Relaxed structures from a DFT study of cyclo[CH(CH2CH3)CH2CH2CH2CH2] adsorbed on Ru/Si-terminated CsCl-type RuSi(110)

They can include metastable forms and reference structures, such as a clean host or a free molecule. Learned potentials proposed many of the starting structures, and made any amorphous part.

A slab (C7H14Ru32Si32), relaxed in rev-vdW-DF2 with the first 32 atoms held:
85
Lattice="10.1525 0 0 -3.3842 9.5719 0 0 0 25" pbc="T T F"
Ru 0.846 1.196 6
Si 3.384 1.196 6
Ru 5.922 1.196 6
Si 8.46 1.196 6
Si 0 3.59 6
Ru 2.538 3.59 6
Si 5.076 3.59 6
Ru 7.614 3.59 6
Ru -0.846 5.982 6
Si 1.692 5.982 6
Ru 4.23 5.982 6
Si 6.768 5.982 6
Si -1.692 8.375 6
Ru 0.846 8.375 6
Si 3.384 8.375 6
Ru 5.922 8.375 6
Si 0 0 8.072
Ru 2.538 0 8.072
Si 5.076 0 8.072
Ru 7.614 0 8.072
Ru -0.846 2.393 8.072
Si 1.692 2.393 8.072
Ru 4.23 2.393 8.072
Si 6.768 2.393 8.072
Si -1.692 4.786 8.072
Ru 0.846 4.786 8.072
Si 3.384 4.786 8.072
Ru 5.922 4.786 8.072
Ru -2.538 7.179 8.072
Si 0 7.179 8.072
Ru 2.538 7.179 8.072
Si 5.076 7.179 8.072
Ru 0.841 1.196 10.095
Ru 5.934 1.188 10.102
Ru 2.542 3.587 10.09
Ru 7.615 3.586 10.096
Ru -0.85 5.985 10.09
Ru 4.224 5.987 10.098
Ru 0.854 8.371 10.098
Ru 5.91 8.383 10.102
Si 3.381 1.197 10.185
Si 8.462 1.199 10.186
Si 0 3.591 10.178
Si 5.075 3.59 10.184
Si 1.689 5.979 10.181
Si 6.77 5.98 10.185
Si -1.691 8.374 10.184
Si 3.382 8.373 10.186
Ru -0.84 2.401 12.134
Ru 4.235 2.39 12.129
Ru 0.843 4.782 12.121
Ru 5.919 4.786 12.131
Ru -2.539 7.181 12.129
Ru 2.534 7.171 12.145
Ru -0.848 9.57 12.129
Si 5.059 0 12.233
Si 6.765 2.408 12.242
Si 5.088 7.168 12.226
Si -3.371 9.57 12.241
Ru 4.231 9.571 12.158
Si 1.704 2.397 12.274
Si -1.693 4.796 12.277
Si 3.379 4.768 12.265
Si -0.01 7.171 12.27
H 7.514 0.007 14.288
H 2.728 7.294 14.353
H 9.192 2.036 14.539
H 4.757 6.405 15.172
H 1.86 9.416 15.19
H 5.969 8.452 15.299
C 4.054 9.538 15.428
H 6.872 2.041 15.528
C 2.847 7.454 15.462
C 9.03 1.969 15.638
C 2.682 8.943 15.754
C 7.657 1.383 15.944
H 2.087 6.813 15.929
C 4.293 7.118 15.874
C 5.053 8.472 15.912
H -0.305 1.352 16.04
H -1.018 2.989 16.035
H 2.473 9.1 16.829
H 4.309 6.635 16.863
H 5.366 8.714 16.942
H 7.497 1.37 17.038

A slab (C7H14Ru32Si32), relaxed in rev-vdW-DF2 with the first 32 atoms held:
85
Lattice="10.1525 0 0 -3.3842 9.5719 0 0 0 25" pbc="T T F"
Ru 0.846 1.196 6
Si 3.384 1.196 6
Ru 5.922 1.196 6
Si 8.46 1.196 6
Si 0 3.59 6
Ru 2.538 3.59 6
Si 5.076 3.59 6
Ru 7.614 3.59 6
Ru -0.846 5.982 6
Si 1.692 5.982 6
Ru 4.23 5.982 6
Si 6.768 5.982 6
Si -1.692 8.375 6
Ru 0.846 8.375 6
Si 3.384 8.375 6
Ru 5.922 8.375 6
Si 0 0 8.072
Ru 2.538 0 8.072
Si 5.076 0 8.072
Ru 7.614 0 8.072
Ru -0.846 2.393 8.072
Si 1.692 2.393 8.072
Ru 4.23 2.393 8.072
Si 6.768 2.393 8.072
Si -1.692 4.786 8.072
Ru 0.846 4.786 8.072
Si 3.384 4.786 8.072
Ru 5.922 4.786 8.072
Ru -2.538 7.179 8.072
Si 0 7.179 8.072
Ru 2.538 7.179 8.072
Si 5.076 7.179 8.072
Ru 0.85 1.194 10.09
Ru 5.924 1.192 10.095
Ru 2.532 3.595 10.098
Ru 7.611 3.592 10.09
Ru -0.839 5.979 10.098
Ru 4.218 5.99 10.102
Ru 0.858 8.367 10.102
Ru 5.919 8.375 10.097
Si 3.383 1.198 10.184
Si 8.462 1.198 10.178
Si -0.002 3.586 10.181
Si 5.078 3.588 10.185
Si 1.691 5.98 10.186
Si 6.77 5.982 10.184
Si -1.695 8.377 10.185
Si 3.386 8.378 10.185
Ru 2.541 0 12.129
Ru 7.621 0.009 12.135
Ru 4.23 2.391 12.129
Ru 9.304 2.39 12.121
Ru 0.841 4.78 12.144
Ru 5.918 4.79 12.129
Ru -2.536 7.177 12.131
Si 5.07 0.012 12.24
Si 3.391 4.771 12.234
Si -0.013 7.186 12.227
Ru 2.538 7.18 12.158
Si 5.092 7.181 12.241
Si 0.011 0.004 12.276
Si 1.689 2.382 12.271
Si 6.769 2.407 12.273
Si 8.447 4.776 12.267
H 2.59 7.106 14.285
H 0.907 5.017 14.366
H 3.943 9.366 14.52
H 3.201 4.917 15.192
H -0.605 6.638 15.18
H 0.918 8.466 15.299
C 2.582 7.025 15.425
C 1.023 5.19 15.473
H 4.727 7.188 15.519
C 3.935 9.197 15.621
C 2.482 5.534 15.757
H 0.675 4.261 15.948
C 0.223 6.442 15.882
C 1.244 7.611 15.913
C 3.845 7.708 15.934
H 8.245 0.069 16.014
H 6.464 0.19 16.02
H 2.705 5.394 16.831
H -0.236 6.299 16.871
H 1.372 7.988 16.942
H 3.889 7.559 17.029

A slab (C7H14Ru32Si32), relaxed in rev-vdW-DF2 with the first 32 atoms held:
85
Lattice="10.1525 0 0 -3.3842 9.5719 0 0 0 25" pbc="T T F"
Ru 0.846 1.196 6
Si 3.384 1.196 6
Ru 5.922 1.196 6
Si 8.46 1.196 6
Si 0 3.59 6
Ru 2.538 3.59 6
Si 5.076 3.59 6
Ru 7.614 3.59 6
Ru -0.846 5.982 6
Si 1.692 5.982 6
Ru 4.23 5.982 6
Si 6.768 5.982 6
Si -1.692 8.375 6
Ru 0.846 8.375 6
Si 3.384 8.375 6
Ru 5.922 8.375 6
Si 0 0 8.072
Ru 2.538 0 8.072
Si 5.076 0 8.072
Ru 7.614 0 8.072
Ru -0.846 2.393 8.072
Si 1.692 2.393 8.072
Ru 4.23 2.393 8.072
Si 6.768 2.393 8.072
Si -1.692 4.786 8.072
Ru 0.846 4.786 8.072
Si 3.384 4.786 8.072
Ru 5.922 4.786 8.072
Ru -2.538 7.179 8.072
Si 0 7.179 8.072
Ru 2.538 7.179 8.072
Si 5.076 7.179 8.072
Ru 0.845 1.201 10.09
Ru 5.91 1.206 10.102
Ru 2.551 3.581 10.102
Ru 7.603 3.596 10.101
Ru -0.845 5.979 10.089
Ru 4.24 5.974 10.1
Ru 0.851 8.375 10.09
Ru 5.918 8.376 10.09
Si 3.381 1.192 10.188
Si 8.464 1.195 10.185
Si -0.001 3.59 10.183
Si 5.077 3.589 10.187
Si 1.688 5.985 10.184
Si 6.771 5.986 10.187
Si -1.692 8.375 10.175
Si 3.384 8.376 10.183
Ru 7.608 0.002 12.128
Ru -0.847 2.398 12.129
Ru 0.846 4.782 12.127
Ru -2.532 7.189 12.123
Ru 2.544 7.176 12.129
Ru -0.853 9.559 12.123
Ru 4.223 2.388 12.158
Si 6.784 2.385 12.22
Si 3.369 4.794 12.212
Ru 5.925 4.792 12.154
Si 10.148 0.004 12.289
Si 1.674 2.379 12.265
Si -1.676 4.802 12.268
Si 0.003 7.175 12.289
Si 5.086 7.201 12.26
Si 1.684 9.548 12.26
H 4.274 2.588 14.295
H 5.719 4.61 14.33
H 2.934 4.52 15.084
H 3.736 6.689 15.13
H 3.26 0.604 15.446
H 5.439 1.808 15.385
C 4.502 2.39 15.387
H 6.117 6.774 15.411
C 5.855 4.588 15.452
H 6.864 4.184 15.63
H 2.399 2.095 15.881
C 3.361 1.568 15.969
C 4.724 3.745 16.05
C 3.507 4.697 16.012
C 5.618 5.992 16.005
C 4.079 6.139 16.023
H 2.813 4.514 16.845
H 3.737 6.716 16.895
H 3.537 1.359 17.036
H 6.027 6.052 17.028
H 4.992 3.553 17.11

A slab (C7H14Ru32Si32), relaxed in rev-vdW-DF2 with the first 32 atoms held:
85
Lattice="10.1525 0 0 -3.3842 9.5719 0 0 0 25" pbc="T T F"
Ru 0.846 1.196 6
Si 3.384 1.196 6
Ru 5.922 1.196 6
Si 8.46 1.196 6
Si 0 3.59 6
Ru 2.538 3.59 6
Si 5.076 3.59 6
Ru 7.614 3.59 6
Ru -0.846 5.982 6
Si 1.692 5.982 6
Ru 4.23 5.982 6
Si 6.768 5.982 6
Si -1.692 8.375 6
Ru 0.846 8.375 6
Si 3.384 8.375 6
Ru 5.922 8.375 6
Si 0 0 8.072
Ru 2.538 0 8.072
Si 5.076 0 8.072
Ru 7.614 0 8.072
Ru -0.846 2.393 8.072
Si 1.692 2.393 8.072
Ru 4.23 2.393 8.072
Si 6.768 2.393 8.072
Si -1.692 4.786 8.072
Ru 0.846 4.786 8.072
Si 3.384 4.786 8.072
Ru 5.922 4.786 8.072
Ru -2.538 7.179 8.072
Si 0 7.179 8.072
Ru 2.538 7.179 8.072
Si 5.076 7.179 8.072
Ru 0.836 1.206 10.101
Ru 5.921 1.199 10.089
Ru 2.525 3.597 10.101
Ru 7.625 3.583 10.098
Ru -0.836 5.975 10.1
Ru 4.233 5.979 10.089
Ru 0.841 8.377 10.09
Ru 5.928 8.374 10.09
Si 3.385 1.196 10.185
Si 8.459 1.193 10.186
Si 0.002 3.59 10.191
Si 5.077 3.588 10.183
Si 1.693 5.986 10.187
Si 6.765 5.985 10.184
Si -1.692 8.377 10.185
Si 3.386 8.375 10.175
Ru 2.534 0.004 12.129
Ru 4.227 2.394 12.126
Ru 5.925 4.782 12.127
Ru -2.531 7.177 12.129
Ru 2.547 7.191 12.12
Ru 4.225 9.561 12.122
Ru 9.302 2.389 12.154
Ru 0.85 4.792 12.16
Si 3.397 4.795 12.244
Si 8.448 4.793 12.209
Si 5.074 0.002 12.286
Si 1.7 2.39 12.251
Si 6.751 2.375 12.261
Si 0.013 7.204 12.26
Si 5.083 7.174 12.294
Si 6.763 9.556 12.263
H -0.822 2.577 14.347
H 0.67 4.785 14.377
H 3.256 5.047 14.996
H -1.34 5.862 14.981
H 7.475 3.888 15.119
H 1.372 2.717 15.426
C -0.836 2.733 15.465
C 0.484 4.745 15.501
H 1.422 6.669 15.722
C 8.336 3.862 15.808
C -0.979 5.165 15.757
H 9.05 1.755 15.891
C 0.533 3.261 15.888
C 2.959 5.177 16.048
C 1.514 5.658 16.16
H 3.654 5.902 16.496
H 3.106 4.21 16.553
H -1.042 5.71 16.713
H 7.925 3.705 16.817
H 0.646 3.173 16.986
H 1.241 5.762 17.226

A slab (C7H14Ru32Si32), relaxed in rev-vdW-DF2 with the first 32 atoms held:
85
Lattice="10.1525 0 0 -3.3842 9.5719 0 0 0 25" pbc="T T F"
Ru 0.846 1.196 6
Si 3.384 1.196 6
Ru 5.922 1.196 6
Si 8.46 1.196 6
Si 0 3.59 6
Ru 2.538 3.59 6
Si 5.076 3.59 6
Ru 7.614 3.59 6
Ru -0.846 5.982 6
Si 1.692 5.982 6
Ru 4.23 5.982 6
Si 6.768 5.982 6
Si -1.692 8.375 6
Ru 0.846 8.375 6
Si 3.384 8.375 6
Ru 5.922 8.375 6
Si 0 0 8.072
Ru 2.538 0 8.072
Si 5.076 0 8.072
Ru 7.614 0 8.072
Ru -0.846 2.393 8.072
Si 1.692 2.393 8.072
Ru 4.23 2.393 8.072
Si 6.768 2.393 8.072
Si -1.692 4.786 8.072
Ru 0.846 4.786 8.072
Si 3.384 4.786 8.072
Ru 5.922 4.786 8.072
Ru -2.538 7.179 8.072
Si 0 7.179 8.072
Ru 2.538 7.179 8.072
Si 5.076 7.179 8.072
Ru 0.837 1.202 10.099
Ru 5.936 1.188 10.102
Ru 2.54 3.586 10.089
Ru 7.622 3.583 10.098
Ru -0.85 5.983 10.09
Ru 4.235 5.982 10.09
Ru 0.845 8.379 10.089
Ru 5.911 8.385 10.1
Si 3.384 1.196 10.183
Si 8.461 1.198 10.189
Si 0.002 3.592 10.186
Si 5.073 3.59 10.184
Si 1.692 5.982 10.176
Si 6.769 5.982 10.182
Si -1.689 8.373 10.184
Si 3.381 8.372 10.188
Ru 2.537 0.003 12.127
Ru -0.841 2.401 12.15
Ru 4.232 2.387 12.127
Ru 0.851 4.794 12.123
Ru 5.927 4.782 12.127
Ru 2.531 7.167 12.123
Ru 7.608 7.181 12.127
Si 6.757 2.398 12.22
Si -3.37 9.57 12.218
Ru 4.228 9.565 12.159
Si 1.707 2.406 12.274
Si -1.683 4.808 12.263
Si 3.386 4.779 12.287
Si -0.005 7.18 12.288
Si 5.067 7.155 12.25
Si 1.676 9.556 12.266
H 7.784 0.091 14.337
H 9.098 2.216 14.468
H 0.343 0.23 15.023
H 6.515 7.56 15.093
H 4.126 7.405 15.25
H 6.795 2.822 15.355
H 7.889 4.216 15.42
C 7.645 0.021 15.458
C 8.904 2.289 15.575
H 6.614 0.349 15.66
C 7.714 3.207 15.825
C 4.568 8.166 15.913
H -0.328 2.739 15.989
C 6.114 8.095 15.971
C 6.609 9.563 15.978
C 8.737 0.873 16.116
H 0.575 0.193 16.772
H 7.521 3.306 16.905
H 6.456 7.539 16.856
H 4.135 8.007 16.914
H 8.476 0.952 17.192
